Relaxed structures: F-43m AlP(110) on I4mm BaSrTi2O6(100) [perovskite (110)]

2 cells of AlP(110) on 1 of BaSrTi2O6(100), with [001] along [010]; the film is strained by +2.6% and +2.1% in the plane and −1.1% along its normal. The learned potential PET-MAD placed the film on the substrate, for up to three pairs of terminations. DFT then relaxed up to 6 Å on each side of the interface, with the rest of the substrate held and the rest of the film rigid, and the same atoms of each slab alone.

The strained slab of F-43m AlP(110) alone (20 Al and 20 P atoms), relaxed in r2SCAN+rVV10:
40
Lattice="5.5771 0 0 0 7.928 0 0 0 30.72" pbc="T T F"
P 4.931 3.865 6.63
P 4.931 7.828 6.63
Al 0.441 1.885 7.211
Al 0.441 5.849 7.212
Al 3.631 3.865 8.606
Al 3.631 7.828 8.606
P 2.267 1.883 8.677
P 2.267 5.847 8.678
Al 0.834 1.886 10.605
P 5.032 3.868 10.572
Al 0.833 5.85 10.605
P 5.031 7.832 10.572
P 2.267 1.884 12.494
Al 3.635 3.866 12.494
P 2.267 5.848 12.494
Al 3.635 7.83 12.494
Al 0.847 1.884 14.405
P 5.055 3.866 14.405
Al 0.847 5.848 14.405
P 5.055 7.83 14.405
P 2.267 1.884 16.316
Al 3.635 3.866 16.316
P 2.267 5.848 16.316
Al 3.635 7.83 16.316
Al 0.847 1.884 18.227
P 5.055 3.866 18.227
Al 0.847 5.848 18.227
P 5.055 7.83 18.227
P 2.239 1.886 20.149
Al 3.62 3.868 20.116
P 2.239 5.85 20.149
Al 3.62 7.832 20.116
P 5.053 3.865 22.045
P 5.053 7.829 22.045
Al 0.841 1.882 22.115
Al 0.841 5.846 22.115
Al 3.228 3.868 23.511
Al 3.228 7.832 23.511
P 2.139 1.884 24.09
P 2.139 5.848 24.09
